Relaxed structures from a DFT study of the intrinsic stacking fault on (111) in a random zinc-blende Zn0.833Be0.167Se alloy

They can include metastable forms and reference structures, such as a clean host or a free molecule. Learned potentials proposed many of the starting structures, and made any amorphous part.

The alloy (Be12Se72Zn60), relaxed in r2SCAN:
144
Lattice="11.8404 -6.836 0 0 13.6721 0 -1.9734 1.1393 19.3604" pbc="T T T"
Zn 7.871 -4.531 0.423
Be 5.932 -1.13 0.447
Zn 9.785 -1.126 0.358
Zn 4.032 2.235 0.412
Be 7.874 2.244 0.413
Zn -0.015 2.267 0.395
Zn 11.774 2.274 0.409
Zn 1.986 5.682 0.428
Zn 6 5.692 0.41
Zn 9.802 5.664 0.416
Zn 2.01 12.508 0.413
Zn 3.984 9.176 0.45
Se 5.914 -1.298 2.745
Se 7.929 2.27 2.689
Se 9.849 -1.173 2.804
Se 1.949 -1.126 2.849
Se -0.032 2.275 2.842
Se 3.994 2.274 2.849
Se -0.001 9.136 2.844
Se 2.017 5.684 2.873
Se 6.069 5.786 2.867
Se 9.727 5.819 2.882
Se 7.747 9.049 2.894
Se 4.049 9.197 2.907
Zn 9.781 -3.462 3.634
Zn 3.982 -0.037 3.648
Zn 7.845 -0.017 3.577
Zn 5.994 3.45 3.601
Zn -0.008 6.823 3.634
Be 7.873 6.887 3.633
Be 5.915 10.242 3.602
Zn 1.978 3.37 3.693
Zn 9.857 3.486 3.655
Zn 4.013 6.862 3.658
Zn 1.987 10.269 3.69
Zn -0.029 13.672 3.726
Se 5.868 -3.376 5.878
Se 7.919 6.872 5.891
Se 7.867 0.057 6.027
Se 5.976 3.442 6.039
Se 9.856 -3.444 6.063
Se 3.848 0.075 6.101
Se 1.969 3.209 6.143
Se 10.045 3.546 6.115
Se -0.015 6.804 6.069
Se 3.915 6.804 6.096
Se 1.851 10.318 6.129
Se 0.157 -0.062 6.191
Zn 7.853 -2.265 6.801
Zn 7.963 4.61 6.828
Zn 5.931 8.001 6.785
Zn 3.902 -2.246 6.852
Be 2.008 1.08 6.934
Zn 5.878 1.172 6.908
Zn 9.871 1.206 6.859
Zn 0.021 4.501 6.877
Zn 3.934 4.48 6.888
Zn 9.922 7.92 6.852
Zn 1.937 7.998 6.898
Be 0.069 11.455 6.905
Se 7.835 -2.266 9.244
Se 2.126 1.071 9.245
Se 5.9 7.955 9.243
Se 0.153 11.495 9.184
Se 3.837 -2.215 9.303
Se 9.835 1.182 9.299
Se 3.937 4.377 9.333
Se -0.003 4.532 9.307
Se 7.927 4.584 9.266
Se 1.951 7.961 9.334
Se 9.889 7.959 9.293
Se 5.816 1.223 9.357
Be 2.001 -1.096 9.993
Zn 5.862 -1.109 10.097
Zn 9.838 -1.133 10.076
Zn 0.094 2.215 10.067
Be 3.956 2.245 10.084
Zn 5.896 5.644 10.098
Zn 1.998 5.652 10.12
Zn 9.942 5.665 10.11
Zn 3.939 9.144 10.093
Zn 7.884 9.107 10.076
Zn -0.016 9.206 10.098
Zn 7.854 2.318 10.168
Se 1.974 -1.114 12.27
Se 4.081 2.344 12.371
Se 5.939 -1.158 12.527
Se 9.837 -1.118 12.514
Se 0.021 2.271 12.516
Se 5.911 5.532 12.548
Se 3.948 9.11 12.533
Se 7.893 9.052 12.511
Se 7.882 2.401 12.629
Se 9.859 5.544 12.567
Se 1.975 5.723 12.554
Se -0.175 9.228 12.55
Zn 3.935 0.04 13.196
Zn 9.853 -3.416 13.337
Zn 2.051 3.396 13.302
Be 5.935 3.392 13.26
Be 9.8 3.43 13.336
Zn 7.873 6.753 13.345
Zn -0.027 6.899 13.303
Zn 1.928 10.3 13.251
Zn 0.008 13.626 13.276
Zn 7.873 0.051 13.382
Zn 3.994 6.815 13.371
Zn 5.943 10.23 13.396
Se 5.893 3.357 15.533
Se 3.93 -0.015 15.644
Se 9.815 3.41 15.597
Se -0.027 0.027 15.721
Se 1.999 3.429 15.749
Se 0.034 6.862 15.738
Se 2 10.294 15.7
Se 6.043 -3.488 15.85
Se 9.735 -3.342 15.787
Se 7.85 -0.17 15.826
Se 4.11 6.931 15.813
Se 7.756 6.886 15.791
Zn 9.833 1.117 16.51
Zn 7.814 4.535 16.498
Zn -0.027 4.56 16.532
Zn 4.022 4.577 16.542
Zn 9.8 7.999 16.538
Zn -0.037 11.382 16.496
Zn 4.013 -2.275 16.551
Be 7.87 -2.325 16.568
Zn 1.994 1.121 16.576
Zn 5.882 1.119 16.564
Zn 2.036 8.008 16.554
Be 5.956 8.015 16.555
Se 7.881 -2.279 18.84
Se 5.931 8.022 18.816
Se -0.03 11.359 18.943
Se 3.965 -2.098 19.001
Se 2.11 1.044 19.028
Se 9.849 1.123 18.953
Se 5.766 1.215 19.044
Se 0.049 4.517 18.973
Se 4.099 4.494 19.003
Se 7.729 4.457 18.973
Se 9.86 7.927 18.978
Se 2.015 7.996 19.002

The alloy (Be12Se72Zn60), relaxed in r2SCAN:
144
Lattice="11.8404 -6.836 0 0 13.6721 0 0 -2.2787 19.3604" pbc="T T T"
Be 7.919 -4.561 0.376
Zn 11.747 -4.517 0.384
Zn 1.977 -1.177 0.424
Zn 6.005 -1.182 0.411
Be 9.839 -1.179 0.37
Zn 3.969 2.257 0.432
Zn 7.954 2.26 0.446
Zn 1.918 5.69 0.409
Zn 9.801 5.721 0.436
Zn 5.988 5.753 0.415
Zn 3.979 9.105 0.411
Zn 11.783 2.258 0.46
Se 7.895 -4.728 2.695
Se 9.895 -1.159 2.659
Se 11.818 -4.576 2.824
Se 5.968 -1.149 2.847
Se 1.976 5.717 2.846
Se 3.922 9.132 2.847
Se 1.951 -1.152 2.866
Se 3.994 2.262 2.878
Se 8.036 2.359 2.892
Se 11.704 2.402 2.914
Se 9.707 5.631 2.905
Se 6.032 5.776 2.881
Zn 11.752 -6.878 3.624
Zn 5.969 -3.466 3.629
Zn 9.801 -3.436 3.57
Zn 7.97 0.018 3.602
Zn 11.823 0.055 3.648
Zn 1.971 3.407 3.641
Be 9.841 3.469 3.647
Be 7.886 6.823 3.594
Zn 3.96 -0.051 3.704
Zn 5.984 3.449 3.663
Zn 3.97 6.85 3.676
Zn 1.952 10.25 3.75
Se 9.89 3.455 5.902
Se 7.835 6.882 5.872
Se 9.833 -3.361 6.021
Se 7.951 0.019 6.04
Se 11.829 -6.862 6.059
Se 5.823 -3.346 6.09
Se 1.96 3.385 6.075
Se 5.887 3.388 6.101
Se 3.825 6.899 6.12
Se 0.176 6.959 6.111
Se 3.948 -0.21 6.151
Se 2.134 10.19 6.207
Zn 9.825 -5.683 6.793
Zn 9.937 1.189 6.828
Zn 7.902 4.589 6.787
Be 3.987 -2.34 6.937
Zn 7.848 -2.25 6.91
Zn 1.995 1.08 6.875
Zn 5.912 1.063 6.894
Zn -0.001 4.62 6.855
Zn 3.909 4.583 6.9
Be 2.043 8.032 6.905
Zn 5.872 8.009 6.851
Zn 0.056 11.34 6.854
Se 9.805 -5.68 9.237
Se 7.872 4.54 9.245
Se 2.126 8.076 9.186
Se 4.1 -2.346 9.25
Se 11.805 -2.236 9.296
Se 5.909 0.96 9.341
Se 1.975 1.113 9.305
Se 9.897 1.167 9.266
Se 3.925 4.547 9.334
Se 5.807 8.041 9.302
Se 0.023 11.377 9.294
Se 7.787 -2.194 9.358
Be 3.975 9.16 9.998
Zn 11.814 -4.555 10.065
Zn 7.831 -4.525 10.096
Zn 2.065 -1.201 10.071
Be 5.929 -1.175 10.093
Zn 3.971 2.24 10.124
Zn 7.869 2.229 10.1
Zn 5.912 5.729 10.096
Zn 9.859 5.695 10.068
Zn 1.956 5.786 10.094
Zn 0.073 9.081 10.109
Zn 9.825 -1.099 10.167
Se 3.949 9.144 12.277
Se 6.053 -1.081 12.382
Se 7.909 -4.574 12.526
Se 11.822 -4.547 12.501
Se 1.987 -1.147 12.521
Se 9.874 5.638 12.503
Se 5.924 5.698 12.535
Se 1.803 5.808 12.545
Se 9.854 -1.021 12.628
Se 7.885 2.113 12.55
Se 11.825 2.12 12.567
Se 3.952 2.317 12.559
Zn 5.909 -3.384 13.23
Zn 4.019 -0.014 13.286
Be 7.906 -0.027 13.268
Be 11.779 0.001 13.33
Zn 9.843 3.344 13.34
Zn 1.941 3.483 13.31
Zn 3.901 6.886 13.251
Zn 1.972 10.204 13.269
Zn 11.82 -6.832 13.36
Zn 9.861 -3.379 13.352
Zn 5.976 3.406 13.376
Zn 7.928 6.813 13.385
Se 7.865 -0.053 15.542
Se 11.796 -0.027 15.589
Se 5.909 -3.444 15.688
Se 3.96 0.027 15.727
Se 1.987 3.455 15.746
Se 3.97 6.882 15.7
Se 1.926 10.274 15.713
Se 11.693 -6.751 15.817
Se 9.85 -3.611 15.79
Se 6.096 3.534 15.82
Se 9.723 3.497 15.785
Se 8.037 6.773 15.837
Zn 9.812 1.14 16.439
Zn 3.94 -2.281 16.535
Zn 7.912 -2.315 16.519
Zn 1.94 1.149 16.534
Zn 5.977 1.176 16.527
Zn 4.003 4.589 16.531
Zn 1.927 7.961 16.502
Be 9.824 -5.725 16.615
Zn 11.782 -2.305 16.554
Be 7.937 4.631 16.583
Zn 11.768 4.586 16.555
Zn 6.003 7.94 16.561
Se 9.727 -5.63 18.931
Se 9.863 1.167 18.893
Se 7.916 4.728 18.869
Se 1.953 7.919 18.95
Se 11.685 -2.353 19.012
Se 3.991 -2.326 18.973
Se 8.027 -2.331 18.985
Se 1.962 1.113 18.973
Se 5.969 1.144 18.98
Se 3.936 4.534 18.971
Se 11.824 4.554 18.996
Se 6.058 7.886 19.018

The alloy (Be12Se72Zn60), relaxed in r2SCAN:
144
Lattice="11.8404 -6.836 0 0 13.6721 0 1.9734 1.1393 19.3603" pbc="T T T"
Zn 7.956 -4.517 0.392
Zn 5.964 -1.149 0.412
Be 9.868 -1.145 0.392
Zn 7.978 2.229 0.41
Be 11.804 2.249 0.414
Zn 3.959 2.257 0.421
Zn 1.897 5.734 0.407
Zn 5.963 5.684 0.391
Zn 9.902 5.677 0.401
Zn 3.887 9.11 0.411
Zn 11.775 -4.511 0.457
Zn 1.928 12.496 0.465
Se 9.855 -1.314 2.707
Se 11.865 2.274 2.691
Se 5.898 -1.124 2.847
Se 7.941 2.266 2.844
Se 1.956 5.679 2.844
Se 5.975 5.684 2.845
Se 3.947 9.138 2.847
Se 11.68 -4.614 2.919
Se 3.926 2.273 2.864
Se 9.997 5.78 2.861
Se 8.003 9.185 2.863
Se 1.84 12.656 2.918
Be 9.85 -3.434 3.597
Zn 7.936 -0.046 3.639
Zn 11.77 -0.017 3.571
Zn 1.889 3.377 3.636
Zn 9.931 3.451 3.606
Zn 3.958 6.826 3.636
Be 11.806 6.886 3.634
Zn 3.929 0 3.747
Zn 5.937 3.376 3.694
Zn 7.956 6.864 3.658
Zn 1.961 10.315 3.663
Zn 5.947 10.264 3.671
Se 9.802 -3.375 5.874
Se 11.857 6.871 5.893
Se 11.804 0.055 6.023
Se 9.919 3.441 6.043
Se 7.796 0.074 6.095
Se 5.922 3.212 6.143
Se 1.96 3.391 6.068
Se 3.939 6.803 6.071
Se 7.858 6.806 6.095
Se 5.8 10.318 6.116
Se 2.151 10.378 6.12
Se 4.107 -0.062 6.205
Zn 11.792 -2.268 6.795
Zn 11.908 4.609 6.826
Zn 1.975 8.035 6.849
Zn 9.872 8.004 6.787
Zn 7.844 -2.244 6.854
Zn 2.024 1.081 6.851
Be 5.959 1.081 6.936
Zn 9.821 1.171 6.913
Zn 3.971 4.498 6.874
Zn 7.882 4.484 6.897
Zn 5.885 8.004 6.901
Be 4.019 11.451 6.905
Se 11.775 -2.268 9.24
Se 6.074 1.072 9.249
Se 9.841 7.955 9.247
Se 4.101 11.492 9.185
Se 7.781 -2.214 9.305
Se 1.991 1.12 9.292
Se 7.879 4.379 9.343
Se 3.948 4.528 9.303
Se 11.868 4.585 9.264
Se 1.937 8.016 9.289
Se 5.9 7.964 9.336
Se 9.759 1.221 9.361
Be 5.949 -1.095 9.997
Zn 11.827 -4.565 10.075
Zn 9.805 -1.111 10.103
Zn 4.037 2.211 10.064
Be 7.903 2.245 10.095
Zn 9.841 5.645 10.103
Zn 1.946 5.698 10.056
Zn 5.94 5.657 10.128
Zn 7.885 9.149 10.104
Zn 3.928 9.201 10.089
Zn 2.046 12.497 10.105
Zn 11.798 2.319 10.16
Se 5.927 -1.111 12.274
Se 8.031 2.345 12.385
Se 11.843 -4.622 12.511
Se 9.886 -1.158 12.535
Se 3.964 2.263 12.513
Se 1.957 5.71 12.491
Se 7.897 9.123 12.545
Se 3.774 9.222 12.54
Se 11.83 2.404 12.621
Se 9.859 5.533 12.553
Se 5.919 5.737 12.563
Se 1.962 12.373 12.562
Zn 7.885 0.041 13.222
Zn 3.95 -0.058 13.269
Zn 11.841 0.048 13.341
Zn 1.959 3.421 13.332
Zn 5.989 3.403 13.285
Be 9.889 3.395 13.276
Zn 11.821 6.752 13.348
Zn 3.909 6.902 13.322
Be 1.914 10.255 13.323
Zn 5.864 10.304 13.253
Zn 9.904 -3.442 13.412
Zn 7.946 6.826 13.37
Se 9.86 3.366 15.557
Se 1.935 10.225 15.582
Se 3.903 0.004 15.713
Se 7.88 -0.014 15.676
Se 5.923 3.44 15.726
Se 5.918 10.3 15.701
Se 11.842 -0.172 15.777
Se 1.84 3.506 15.782
Se 3.949 6.874 15.762
Se 8.064 6.947 15.812
Se 11.709 6.887 15.795
Se 10.018 -3.485 15.87
Zn 7.957 -2.306 16.526
Zn 5.906 1.134 16.538
Zn 9.89 1.094 16.516
Zn 1.912 1.179 16.52
Zn 11.817 4.537 16.497
Zn 3.908 4.567 16.548
Zn 7.949 4.584 16.501
Zn 5.973 8.006 16.53
Zn 3.88 11.374 16.544
Be 11.838 -2.284 16.578
Zn 1.917 7.971 16.59
Be 9.919 8.013 16.581
Se 11.858 -2.111 18.866
Se 7.953 4.51 18.947
Se 9.912 7.989 18.857
Se 7.876 -2.302 18.966
Se 5.911 1.09 18.977
Se 9.997 1.054 18.985
Se 1.981 1.182 18.954
Se 11.972 4.486 18.969
Se 3.932 4.562 18.992
Se 5.91 7.955 18.969
Se 3.778 11.3 19.005
Se 13.663 1.217 19.061

The alloy (Be12Se72Zn60), relaxed in r2SCAN:
144
Lattice="11.8404 -6.836 0 0 13.6721 0 0 -2.2787 19.36" pbc="T T T"
Zn 9.798 -5.661 0.381
Zn 3.983 -2.278 0.376
Be 7.94 -2.239 0.358
Zn 11.746 -2.228 0.387
Zn 1.963 1.141 0.424
Zn 5.985 1.102 0.412
Be 9.849 1.141 0.427
Zn 7.941 4.546 0.429
Zn 11.787 4.483 0.428
Zn 3.959 4.575 0.397
Zn 1.937 7.999 0.388
Zn 6 8.007 0.417
Se 7.901 -2.251 2.639
Se 9.873 1.315 2.724
Se 9.719 -5.759 2.846
Se 3.935 -2.326 2.814
Se 11.801 -2.247 2.839
Se 3.977 4.555 2.841
Se 2.011 7.982 2.821
Se 1.941 1.1 2.863
Se 5.905 1.146 2.852
Se 11.742 4.456 2.887
Se 8.032 4.638 2.901
Se 6.077 7.884 2.879
Zn 11.756 -6.88 3.624
Zn 5.963 -3.43 3.614
Zn 9.808 -3.429 3.616
Zn 7.948 0.027 3.555
Zn 11.825 0.081 3.648
Zn 1.962 3.421 3.636
Be 9.863 3.447 3.59
Be 7.917 6.809 3.638
Zn 3.942 -0.056 3.694
Zn 5.999 3.449 3.653
Zn 3.989 6.846 3.669
Zn 1.968 10.234 3.736
Se 9.89 3.417 5.868
Se 7.842 6.844 5.915
Se 7.948 0.003 6.006
Se 11.825 -6.873 6.063
Se 9.839 -3.379 6.063
Se 5.823 -3.337 6.08
Se 3.941 -0.211 6.146
Se 1.964 3.39 6.075
Se 5.89 3.377 6.096
Se 3.832 6.907 6.116
Se 0.184 6.964 6.112
Se 2.138 10.191 6.197
Zn 9.826 -5.706 6.826
Zn 9.93 1.165 6.822
Zn 7.916 4.546 6.801
Zn 5.881 8.013 6.849
Zn 0.043 11.321 6.838
Be 3.986 -2.337 6.935
Zn 7.848 -2.253 6.915
Zn 1.99 1.082 6.874
Zn 5.916 1.051 6.882
Zn 0.007 4.624 6.864
Zn 3.919 4.588 6.893
Be 2.049 8.036 6.905
Se 4.098 -2.348 9.246
Se 2.131 8.074 9.184
Se 9.809 -5.692 9.266
Se 11.811 -2.238 9.305
Se 5.909 0.954 9.332
Se 1.97 1.112 9.302
Se 9.893 1.155 9.259
Se 3.93 4.546 9.328
Se 7.878 4.523 9.255
Se 5.811 8.043 9.301
Se 0.018 11.368 9.282
Se 7.785 -2.198 9.361
Be 3.978 9.16 9.998
Zn 11.817 -4.556 10.08
Zn 7.832 -4.529 10.108
Zn 2.059 -1.206 10.058
Be 5.927 -1.177 10.091
Zn 3.97 2.237 10.113
Zn 7.869 2.213 10.105
Zn 5.917 5.728 10.087
Zn 9.861 5.678 10.087
Zn 1.963 5.785 10.097
Zn 0.071 9.074 10.096
Zn 9.826 -1.106 10.168
Se 3.952 9.149 12.276
Se 6.049 -1.076 12.38
Se 7.909 -4.577 12.54
Se 11.82 -4.544 12.517
Se 1.981 -1.143 12.507
Se 3.94 2.32 12.547
Se 9.871 5.625 12.522
Se 5.925 5.699 12.527
Se 1.808 5.811 12.548
Se 9.853 -1.021 12.628
Se 7.885 2.107 12.555
Se 11.826 2.12 12.552
Zn 5.912 -3.375 13.231
Zn 3.908 6.891 13.25
Zn 4.01 -0.009 13.278
Be 7.905 -0.032 13.271
Be 11.779 0.006 13.32
Zn 1.94 3.489 13.325
Zn 1.969 10.21 13.255
Zn 11.819 -6.835 13.362
Zn 9.857 -3.374 13.366
Zn 9.847 3.326 13.355
Zn 5.966 3.403 13.355
Zn 7.923 6.806 13.401
Se 7.861 -0.065 15.548
Se 11.799 -0.012 15.576
Se 5.914 -3.424 15.688
Se 3.943 0.039 15.719
Se 3.982 6.893 15.699
Se 1.923 10.288 15.696
Se 11.691 -6.76 15.82
Se 9.849 -3.602 15.805
Se 1.982 3.467 15.766
Se 6.076 3.521 15.794
Se 9.732 3.452 15.803
Se 8.027 6.748 15.856
Zn 3.935 -2.267 16.514
Zn 9.807 1.097 16.482
Zn 1.927 1.158 16.54
Zn 5.97 1.171 16.507
Zn 4.006 4.602 16.532
Zn 1.933 7.977 16.471
Be 9.824 -5.731 16.591
Zn 7.912 -2.312 16.562
Zn 11.777 -2.276 16.55
Be 7.928 4.573 16.554
Zn 11.765 4.581 16.561
Zn 6.008 7.965 16.557
Se 7.899 4.52 18.806
Se 9.74 -5.631 18.873
Se 3.962 -2.259 18.945
Se 9.838 0.955 18.945
Se 1.973 7.997 18.909
Se 6.078 -5.599 19.006
Se 8.029 -2.331 19.038
Se 11.698 -2.173 19.003
Se 5.95 1.124 18.952
Se 1.928 1.174 18.979
Se 11.801 4.533 19.001
Se 3.967 4.611 18.969

The alloy (Be12Se72Zn60), relaxed in r2SCAN:
144
Lattice="11.8404 -6.836 0 0 13.6721 0 1.9734 1.1393 19.36" pbc="T T T"
Be 7.974 -2.267 0.389
Zn 11.733 -2.255 0.402
Zn 5.986 1.088 0.385
Be 9.845 1.096 0.395
Zn 7.921 4.526 0.36
Zn 11.806 4.526 0.43
Zn 3.956 4.557 0.403
Zn 1.929 7.994 0.426
Zn 5.985 8.019 0.376
Zn 9.849 8.027 0.416
Zn 3.994 11.407 0.378
Zn 1.949 1.125 0.458
Se 8.051 -2.367 2.708
Se 9.851 1.166 2.666
Se 5.909 1.099 2.82
Se 3.92 4.521 2.848
Se 7.879 4.58 2.811
Se 5.959 7.976 2.822
Se 3.982 11.399 2.814
Se 11.696 -2.348 2.861
Se 1.875 1.043 2.909
Se 11.842 4.731 2.882
Se 1.94 8.01 2.868
Se 9.992 8.058 2.891
Be 9.867 -3.437 3.592
Zn 7.922 -0.048 3.593
Zn 11.773 -0.011 3.616
Zn 1.9 3.378 3.636
Zn 9.882 3.442 3.592
Zn 3.948 6.838 3.633
Be 11.83 6.885 3.63
Zn 5.989 10.28 3.621
Zn 3.945 -0.021 3.737
Zn 5.925 3.375 3.683
Zn 7.97 6.871 3.651
Zn 1.983 10.329 3.696
Se 9.794 -3.397 5.88
Se 11.857 6.861 5.898
Se 9.906 3.422 6.036
Se 11.81 0.045 6.065
Se 7.793 0.071 6.063
Se 5.915 3.21 6.137
Se 1.959 3.393 6.072
Se 3.942 6.812 6.073
Se 7.86 6.796 6.092
Se 5.812 10.33 6.081
Se 2.163 10.386 6.148
Se 4.11 -0.061 6.199
Zn 11.782 -2.286 6.811
Zn 7.847 -2.241 6.849
Zn 2.023 1.079 6.848
Zn 11.896 4.595 6.825
Zn 9.871 7.987 6.801
Be 5.961 1.08 6.925
Zn 9.812 1.157 6.917
Zn 3.969 4.507 6.875
Zn 7.877 4.475 6.897
Zn 1.983 8.038 6.872
Zn 5.895 8.019 6.882
Be 4.033 11.456 6.905
Se 6.076 1.072 9.241
Se 4.111 11.493 9.185
Se 11.777 -2.276 9.255
Se 7.784 -2.211 9.298
Se 1.993 1.117 9.289
Se 7.878 4.377 9.342
Se 3.947 4.532 9.302
Se 11.864 4.578 9.264
Se 9.845 7.948 9.255
Se 1.944 8.016 9.31
Se 5.902 7.971 9.32
Se 9.757 1.218 9.364
Be 5.954 -1.093 9.997
Zn 11.832 -4.575 10.085
Zn 9.806 -1.113 10.107
Zn 4.038 2.213 10.055
Be 7.901 2.243 10.093
Zn 9.84 5.637 10.109
Zn 1.946 5.695 10.071
Zn 5.941 5.665 10.115
Zn 7.886 9.149 10.092
Zn 3.938 9.205 10.1
Zn 2.047 12.491 10.096
Zn 11.797 2.314 10.168
Se 5.927 -1.108 12.275
Se 8.023 2.342 12.382
Se 11.842 -4.632 12.52
Se 9.881 -1.162 12.538
Se 3.955 2.27 12.502
Se 1.952 5.709 12.508
Se 5.916 5.741 12.549
Se 7.894 9.117 12.531
Se 11.828 2.396 12.629
Se 9.854 5.525 12.559
Se 3.782 9.227 12.552
Se 1.958 12.37 12.553
Zn 7.884 0.042 13.227
Zn 3.944 -0.05 13.251
Zn 1.953 3.419 13.35
Zn 5.98 3.409 13.269
Be 9.882 3.385 13.276
Zn 3.912 6.902 13.323
Be 1.914 10.258 13.326
Zn 5.879 10.309 13.262
Zn 9.895 -3.451 13.399
Zn 11.831 0.042 13.361
Zn 11.818 6.741 13.356
Zn 7.941 6.825 13.368
Se 9.844 3.351 15.554
Se 1.939 10.237 15.583
Se 3.899 0.025 15.691
Se 7.881 -0.001 15.682
Se 5.908 3.457 15.708
Se 5.959 10.312 15.713
Se 11.825 -0.184 15.799
Se 1.827 3.501 15.805
Se 3.959 6.876 15.764
Se 8.054 6.946 15.809
Se 11.705 6.866 15.805
Se 10 -3.504 15.853
Zn 1.901 1.169 16.527
Zn 5.9 1.154 16.51
Zn 11.793 4.512 16.499
Zn 7.937 4.585 16.482
Zn 5.974 8.016 16.539
Zn 3.909 11.391 16.49
Zn 7.988 -2.278 16.56
Be 11.797 -2.314 16.576
Zn 9.883 1.095 16.557
Zn 3.898 4.57 16.553
Zn 1.919 7.968 16.551
Be 9.914 8.001 16.572
Se 9.899 7.957 18.832
Se 11.717 -2.223 18.855
Se 5.921 1.164 18.941
Se 7.904 4.523 18.919
Se 3.954 11.41 18.932
Se 8.066 -2.164 19.01
Se 1.943 1.129 18.959
Se 9.998 1.056 19.033
Se 13.683 1.218 19.004
Se 11.836 4.365 18.965
Se 3.894 4.575 18.996
Se 5.924 8.016 18.978

The alloy (Be12Se72Zn60), relaxed in r2SCAN:
144
Lattice="11.8404 -6.836 0 0 13.6721 0 -1.9734 1.1393 19.3617" pbc="T T T"
Zn 4.004 -2.29 0.44
Be 7.907 -2.267 0.386
Zn 11.747 -2.252 0.376
Zn 1.956 1.137 0.393
Zn 5.983 1.099 0.402
Be 9.835 1.103 0.408
Zn 11.801 4.501 0.365
Zn 3.949 4.565 0.399
Zn 7.926 4.556 0.4
Zn 1.935 7.988 0.411
Zn 5.998 8.026 0.439
Zn 9.809 8 0.389
Se 7.777 -2.345 2.695
Se 9.836 1.173 2.688
Se 1.962 1.096 2.827
Se 5.914 1.167 2.838
Se -0.04 4.518 2.824
Se 3.933 4.569 2.845
Se 1.995 7.972 2.848
Se 0.037 11.397 2.804
Se 7.91 4.746 2.858
Se 9.764 7.888 2.857
Se 6.068 8.05 2.91
Se 4.093 11.298 2.894
Zn 9.776 -3.451 3.595
Be 5.968 -3.436 3.59
Zn 7.892 -0.042 3.576
Zn 5.959 3.476 3.631
Zn 9.878 3.465 3.646
Zn -0.039 6.84 3.595
Be 7.904 6.888 3.626
Zn 3.956 -0.033 3.675
Zn 1.962 3.374 3.686
Zn 4.022 6.869 3.652
Zn 2.005 10.26 3.678
Zn -0.018 13.658 3.718
Se 5.888 -3.392 5.882
Se 7.927 6.856 5.894
Se 9.853 -3.446 6.037
Se 7.891 0.034 6.035
Se -0.015 6.812 6.041
Se 3.842 0.079 6.123
Se 1.966 3.214 6.141
Se 5.969 3.44 6.068
Se 10.058 3.533 6.111
Se 3.921 6.806 6.096
Se 1.861 10.327 6.121
Se 0.162 -0.063 6.188
Zn 3.919 -2.251 6.85
Zn 7.865 -2.281 6.822
Zn 7.973 4.595 6.831
Zn 9.924 7.92 6.842
Zn 5.944 7.988 6.797
Be 2.004 1.086 6.945
Zn 5.894 1.158 6.905
Zn 9.881 1.199 6.871
Zn 0.013 4.51 6.857
Zn 3.927 4.485 6.903
Zn 1.938 8.004 6.883
Be 0.076 11.454 6.904
Se 0.156 11.497 9.184
Se 7.836 -2.272 9.26
Se 3.84 -2.215 9.302
Se 2.122 1.075 9.252
Se 9.837 1.182 9.307
Se 3.929 4.378 9.346
Se -0.006 4.535 9.289
Se 7.928 4.579 9.268
Se 5.901 7.947 9.252
Se 1.95 7.964 9.321
Se 9.888 7.959 9.284
Se 5.818 1.218 9.359
Be 2.005 -1.094 9.995
Zn 5.86 -1.11 10.107
Zn 9.843 -1.136 10.077
Zn 0.086 2.222 10.062
Be 3.957 2.242 10.09
Zn 5.897 5.636 10.104
Zn 1.988 5.659 10.118
Zn 9.942 5.664 10.103
Zn 3.938 9.143 10.087
Zn 7.886 9.099 10.084
Zn -0.011 9.207 10.096
Zn 7.852 2.315 10.173
Se 1.98 -1.109 12.273
Se 4.08 2.339 12.379
Se 5.938 -1.161 12.538
Se 9.848 -1.123 12.514
Se 0.007 2.275 12.509
Se 7.897 9.04 12.519
Se 3.95 9.112 12.526
Se -0.168 9.23 12.548
Se 7.883 2.397 12.635
Se 5.91 5.523 12.556
Se 9.855 5.539 12.559
Se 1.965 5.735 12.551
Zn 3.939 0.04 13.226
Zn 1.934 10.305 13.249
Zn 2.04 3.403 13.277
Be 5.934 3.384 13.276
Be 9.807 3.426 13.329
Zn -0.032 6.909 13.326
Zn 0.001 13.626 13.255
Zn 9.842 -3.414 13.356
Zn 7.885 0.042 13.369
Zn 7.87 6.742 13.357
Zn 3.992 6.818 13.358
Zn 5.95 10.222 13.396
Se 5.888 3.348 15.554
Se 9.829 3.409 15.588
Se -0.05 0.03 15.696
Se 3.935 -0.006 15.681
Se 1.968 3.446 15.718
Se 2.007 10.305 15.697
Se 9.711 -3.331 15.811
Se 7.874 -0.184 15.809
Se 0.012 6.888 15.766
Se 4.099 6.939 15.798
Se 7.75 6.867 15.804
Se 6.05 10.169 15.851
Zn 4.03 -2.288 16.543
Zn 1.959 1.14 16.526
Zn 7.831 4.512 16.496
Zn -0.046 4.575 16.524
Zn 3.991 4.586 16.501
Zn 2.035 8.019 16.549
Zn 9.786 8.007 16.527
Zn -0.03 11.393 16.484
Be 7.841 -2.312 16.598
Zn 5.932 1.095 16.564
Zn 9.807 1.14 16.552
Be 5.949 7.999 16.556
Se 5.919 7.955 18.809
Se 7.751 -2.221 18.889
Se 3.966 4.536 18.943
Se 0.027 11.406 18.926
Se 4.095 -2.184 18.988
Se 1.988 1.136 18.96
Se 6.041 1.057 19.041
Se 9.729 1.229 19.004
Se 7.861 4.364 18.962
Se -0.044 4.586 18.959
Se 1.999 8.026 18.99
Se 9.825 7.963 18.959
